Relaxed structures: amorphous Co71Si17B12

A learned potential made each cell by melting and quenching, and DFT then relaxed it at 0 K.

A cell of the glass, with its volume free (B12Co70Si17), relaxed in r2SCAN:
99
Lattice="10.0427 0 0 0 10.0427 0 0 0 10.0427" pbc="T T T"
Si 1.507 3.319 0.19
Co 7.165 4.696 0.253
Co 9.187 6.298 0.398
Co 2.843 6.68 0.45
Si 6.491 9.212 0.519
B 5.581 1.32 0.769
Co 3.736 2.229 0.868
Co 0.807 9.729 1.065
Si 8.878 0.871 1.233
Co 3.135 4.495 1.172
Co 6.927 2.652 1.458
Si 4.873 6.567 1.653
Co 0.586 2.175 1.791
Si 8.696 4.014 1.833
Co 5.313 4.301 1.799
Si 2.907 8.446 1.769
Co 4.525 9.966 1.795
Co 0.758 4.845 1.85
Co 8.576 8.24 1.925
Co 0.915 7.327 2.116
Co 7.264 5.943 2.234
Co 6.975 0.447 2.333
Si 2.445 0.947 2.3
B 9.28 6.316 2.523
Co 6.256 8.125 2.564
Co 5.079 2.123 2.874
Co 2.962 6.051 2.942
Co 8.619 2.215 3.35
Co 2.542 3.223 3.258
Co 9.564 9.979 3.324
B 0.35 3.362 3.389
Co 6.624 3.836 3.644
Co 1.754 9.202 3.578
B 5.503 9.821 3.601
B 4.464 4.087 3.657
Co 4.166 8.247 3.777
Co 8.891 4.845 3.906
Co 5.353 6.07 3.857
Si 0.997 5.439 4.09
Co 3.751 0.79 4.272
Co 1.069 1.494 4.258
Co 9.718 7.577 4.253
Co 7.637 9.14 4.269
Si 7.566 6.793 4.376
Co 6.546 1.256 4.601
Co 2.04 7.231 4.897
Co 3.039 4.745 5.01
Co 4.979 2.816 5.327
B 4.998 4.804 5.286
Si 7.863 3.113 5.404
Co 0.576 3.602 5.426
Co 8.823 0.981 5.567
Si 3.15 9.066 5.63
Co 0.782 9.449 5.723
Co 6.072 8.054 5.796
Co 6.816 5.115 5.871
Co 2.719 2.532 5.981
Co 9.283 5.798 6.05
Co 4.089 6.685 5.968
B 0.446 7.48 6.206
B 7.097 9.984 6.183
Co 5.038 0.272 6.285
Co 8.599 8.514 6.528
B 7.56 6.767 6.659
Si 0.681 1.475 6.793
Co 1.659 5.583 6.782
Co 6.764 1.829 7.119
Co 9.077 3.141 7.232
Co 4.661 4.449 7.221
Co 2.714 0.451 7.415
Co 2.065 7.961 7.369
Si 4.4 2.114 7.559
Co 4.33 8.491 7.588
Si 8.538 0.512 7.801
B 10.028 4.901 7.772
Co 5.876 6.615 7.814
Co 1.327 3.345 7.907
Co 9.887 7.01 8.048
Co 6.622 9.077 8.091
Co 8.052 5.409 8.169
Si 3.455 6.266 8.227
B 7.923 7.45 8.266
Co 0.623 9.562 8.294
B 6.246 4.64 8.392
Si 7.716 3.008 8.906
Co 3.288 3.749 8.93
Co 4.744 0.415 9.144
Co 9.858 1.643 9.316
Co 1.375 5.485 9.296
Co 5.546 2.921 9.366
Co 8.711 8.857 9.518
Co 2.78 9.059 9.511
Co 2.144 1.195 9.606
Co 9.524 4.079 9.634
Co 7.272 0.999 9.668
Co 4.919 5.38 9.727
Co 4.795 7.967 9.791
Si 0.852 7.808 9.874
Co 6.96 7.038 10.031

A cell of the glass, with its volume free (B12Co72Si17), relaxed in r2SCAN:
101
Lattice="10.1198 0 0 0 10.1198 0 0 0 10.1198" pbc="T T T"
Co 6.318 8.051 0.022
B 5.141 3.777 0.076
Co 2.142 10.028 0.201
Co 0.292 8.357 0.268
Co 9.604 2.651 0.434
Co 4.079 7.152 0.52
Co 5.563 1.742 0.629
Co 1.561 6.176 0.59
B 1.007 1.512 1.042
Co 3.092 1.885 1.078
Co 6.915 3.812 1.051
Si 5.228 5.481 1.31
Co 4.378 9.527 1.284
Co 9.526 0.22 1.431
Co 1.545 3.812 1.492
Co 9.482 4.772 1.472
B 9.874 6.78 1.54
Si 8.31 8.179 1.522
Co 6.943 9.974 1.475
Si 7.912 1.89 1.642
Co 7.337 6.086 1.781
Co 2.271 8.245 1.943
Co 4.361 3.494 2.046
Co 5.685 7.684 2.531
Co 1.798 0.418 2.622
Si 3.631 6.656 2.729
Co 10.047 2.228 2.754
Co 1.143 5.977 2.835
Co 0.136 8.413 2.909
Co 4.186 1.101 3.009
Co 6.24 2.305 3.143
Co 8.052 3.868 3.3
B 10.023 0.242 3.442
Si 2.317 2.599 3.397
Co 5.617 4.881 3.517
Co 8.957 6.225 3.453
Si 5.957 9.853 3.497
Co 7.832 8.563 3.657
Co 8.104 0.937 3.76
Co 3.043 4.819 3.904
Co 3.824 8.991 3.851
Co 0.414 4.102 4.058
Si 6.837 6.593 4.262
Co 2.233 7.221 4.446
Co 4.42 2.88 4.455
Si 1.631 9.354 4.602
Co 0.749 1.499 4.866
Co 4.553 6.63 4.887
Si 10.045 7.388 4.934
B 1.449 5.507 5.043
Co 8.869 2.682 5.222
Co 9.455 9.544 5.188
Co 3.161 0.869 5.368
Si 8.562 4.995 5.424
B 7.474 9.737 5.401
Co 5.776 0.879 5.45
Co 6.513 3.549 5.458
B 4.632 4.607 5.518
Co 5.763 8.495 5.512
Co 2.34 3.288 5.652
Co 8.031 7.652 5.92
Co 2.962 5.676 6.31
Co 3.239 8.549 6.35
Co 6.445 5.772 6.472
Co 0.552 4.681 6.58
Co 4.448 2.586 6.741
Co 1.212 7.178 6.671
B 4.613 9.955 6.723
Co 1.103 10.105 6.702
Si 7.042 1.907 6.941
Co 9.075 0.882 7.024
Co 0.822 2.342 7.19
Si 4.766 7.107 7.372
Co 7.091 9.613 7.402
Co 8.606 3.474 7.453
Co 8.862 5.881 7.549
Co 4.649 4.727 7.708
Co 9.464 8.49 7.743
Co 2.994 0.717 7.878
Si 2.445 4.007 7.917
Si 7.208 7.402 8.076
Co 5.425 0.931 8.224
Co 1.73 8.77 8.363
Co 6.329 3.298 8.638
Co 2.899 6.557 8.596
B 9.618 2.307 8.665
Si 0.533 6.693 8.743
Co 4.179 8.898 8.843
Co 0.12 0.434 9.103
Co 3.974 2.636 9.075
Co 0.414 4.417 9.147
Co 7.774 1.463 9.307
Co 1.635 2.35 9.391
Co 6.216 5.65 9.376
Si 8.246 4.478 9.488
Si 8.248 9.346 9.529
B 4.043 0.681 9.753
Co 8.612 6.742 9.861
B 5.768 9.981 9.896
Co 3.29 4.676 10.099
B 2.406 8.013 10.079

A cell of the glass, with its volume free (B12Co70Si17), relaxed in r2SCAN:
99
Lattice="10.0649 0 0 0 10.0649 0 0 0 10.0649" pbc="T T T"
Co 9.008 7.216 0.053
Co 8.69 1.073 0.295
Co 6.18 1.917 0.331
B 1.114 7.248 0.27
B 4.723 7.64 0.304
Si 2.46 0.28 0.439
Si 4.196 4.094 0.411
Si 0.166 5.317 0.623
Co 4.659 9.902 0.576
Co 0.38 9.184 0.676
B 8.476 9.147 0.766
Co 1.838 3.884 0.927
Si 6.705 6.68 0.878
Co 6.6 4.341 1.02
Co 2.819 8.09 1.084
Co 0.79 1.439 1.426
Co 9.135 3.376 1.353
Co 3.577 2.126 1.512
Co 4.527 6.043 1.603
Co 6.954 0.084 1.829
Co 8.419 5.607 1.937
Si 2.223 5.965 1.871
B 8.22 1.797 2.131
Co 0.306 7.172 2.214
Co 7.958 7.952 2.323
Co 5.35 8.316 2.268
Co 9.205 0.057 2.68
Si 5.26 1.265 2.728
Si 1.371 9.158 2.659
Co 5.275 3.684 2.819
Si 1.791 2.727 2.899
Co 0.378 4.676 2.955
Co 3.501 9.82 2.961
Co 6.437 6.032 3.221
Co 7.738 3.71 3.258
Co 3.172 4.508 3.28
Co 3.437 7.016 3.567
Co 9.609 2.37 3.664
Co 7.286 1.373 3.87
Co 1.158 0.781 4.141
Co 3.577 1.987 4.122
Co 8.804 6.411 4.105
Co 7.32 8.973 4.345
Co 9.903 8.454 4.44
Co 1.182 6.224 4.514
Si 5.299 7.736 4.52
Co 5.081 0.064 4.805
Co 2.146 8.664 4.779
Co 5.793 2.79 5.041
Co 1.578 3.556 4.998
B 2.971 5.517 4.997
Si 9.58 4.368 5.077
Si 7.098 4.711 5.119
Co 4.922 5.377 5.133
Co 8.953 0.458 5.189
Si 3.685 3.6 5.739
Co 7.052 6.803 5.69
Co 2.747 0.554 5.776
Co 8.084 2.764 5.866
Si 0.364 2.004 6.059
Co 3.513 7.218 6.086
Co 6.876 0.638 6.306
Co 8.504 8.551 6.442
Co 0.866 7.464 6.507
Co 9.101 6.036 6.576
Co 5.815 8.562 6.619
Co 4.504 1.651 6.719
Co 0.656 9.824 6.712
Co 2.124 5.192 6.817
B 4.13 9.476 6.756
B 2.498 8.71 6.991
Si 5.275 6.378 7.221
Co 2.254 2.486 7.301
Co 9.997 3.832 7.438
Co 6.884 4.739 7.421
Co 8.881 1.435 7.705
Co 6.39 2.393 7.79
B 2.455 6.98 7.804
Co 4.341 4.075 7.9
B 7.114 9.301 7.941
B 9.492 7.531 8.046
Co 2.913 0.278 8.201
Co 7.389 7.202 8.151
Co 5.4 0.205 8.401
Co 4.089 8.05 8.479
Co 0.712 6.094 8.622
Co 1.37 8.452 8.731
Si 2.078 4.09 8.796
Si 8.618 5.335 8.754
Co 8.872 9.279 8.786
Co 0.747 0.714 8.935
B 7.304 0.812 8.867
Co 4.034 2.05 9.197
Co 8.008 3.239 9.236
B 6.009 3.859 9.16
Co 5.399 5.858 9.351
Si 0.191 2.771 9.547
Co 2.955 6.039 9.648
Co 6.646 8.718 9.961

A cell of the glass, with its volume free (B12Co72Si17), relaxed in r2SCAN:
101
Lattice="10.1134 0 0 0 10.1134 0 0 0 10.1134" pbc="T T T"
Si 3.806 2.697 0.034
Co 7.956 2.191 0.137
Co 1.567 1.627 0.157
Co 5.356 6.429 0.315
Co 7.154 8.326 0.293
Si 0.01 3.217 0.529
Co 9.991 5.634 0.518
Co 2.12 4.178 0.688
Co 6.157 4.12 0.87
Co 4.819 9 0.938
B 4.106 4.875 0.974
Co 5.508 1.678 1.253
Co 3.274 6.856 1.345
Si 7.346 0.291 1.364
Co 3.257 0.752 1.592
B 1.531 5.953 1.615
Co 8.43 4.338 1.718
Co 0.995 7.853 1.684
Si 1.039 0.066 1.817
B 2.991 8.806 1.828
Co 9.373 1.457 1.917
Si 7.045 6.213 1.951
Co 9.007 9.077 2.161
Co 3.823 3.237 2.304
Co 1.415 2.333 2.537
B 2.854 5.035 2.48
Co 7.394 2.481 2.621
Co 0.53 4.496 2.555
Co 6.667 8.483 2.602
Co 4.981 5.455 2.701
B 5.738 3.494 2.754
Si 4.94 10.065 2.937
Co 9.106 6.435 3.111
Co 4.24 7.875 3.436
Co 2.284 9.414 3.534
Co 1.726 6.431 3.596
Co 7.768 0.47 3.765
Si 3.031 1.506 3.849
Si 0.356 8.296 3.836
Co 9.45 2.896 3.909
Co 5.381 1.872 3.982
Co 7.197 4.532 4.025
Co 0.078 0.509 4.055
Co 2.353 3.958 4.242
Co 6.333 6.843 4.235
Si 4.675 4.071 4.491
Co 8.357 8.394 4.535
B 1.145 2.259 4.675
Co 0.025 4.95 4.739
Co 6.03 9.313 4.818
Co 3.71 6.041 4.892
Co 7.617 2.365 5.161
Si 2.479 8.048 5.342
Co 3.906 9.996 5.295
B 1.89 5.445 5.534
Co 8.296 6.108 5.532
Co 0.39 7.146 5.835
Co 3.641 2.357 5.858
Co 1.712 0.752 5.976
Si 5.765 1.241 6.137
Co 9.613 1.693 6.152
Co 5.945 3.517 6.246
Co 5.805 5.751 6.177
Co 4.584 7.747 6.24
Si 9.853 9.353 6.162
Co 7.747 0.092 6.287
Co 1.294 3.401 6.383
Si 7.026 7.95 6.376
Co 9.091 3.988 6.699
B 0.615 5.317 6.729
Co 3.656 4.464 6.806
B 3.585 0.807 7.184
Co 2.38 6.533 7.25
Co 2.828 9.082 7.421
Co 5.359 9.586 7.427
Si 7.522 5.426 7.568
B 4.421 6.192 7.678
Co 7.385 2.467 7.768
Co 4.876 2.242 8.053
Co 9.592 6.284 8.064
Co 0.664 8.367 8.063
Co 2.51 2.599 8.18
Co 8.242 8.52 8.243
Si 1.34 0.493 8.311
Si 8.487 0.63 8.329
Co 6.08 7.175 8.266
Co 10.014 2.312 8.446
Co 0.996 4.524 8.594
Co 5.712 4.544 8.57
Co 3.813 7.708 8.998
Co 3.417 5.203 9.125
Co 3.836 0.433 9.247
Co 8.571 4.137 9.15
B 5.54 8.823 9.243
Co 6.362 0.547 9.389
B 6.152 2.695 9.514
Co 1.627 6.726 9.596
Co 7.689 6.115 9.811
Co 9.755 10.03 9.998
Si 9.488 7.77 10.084
Co 2.155 9.124 10.05
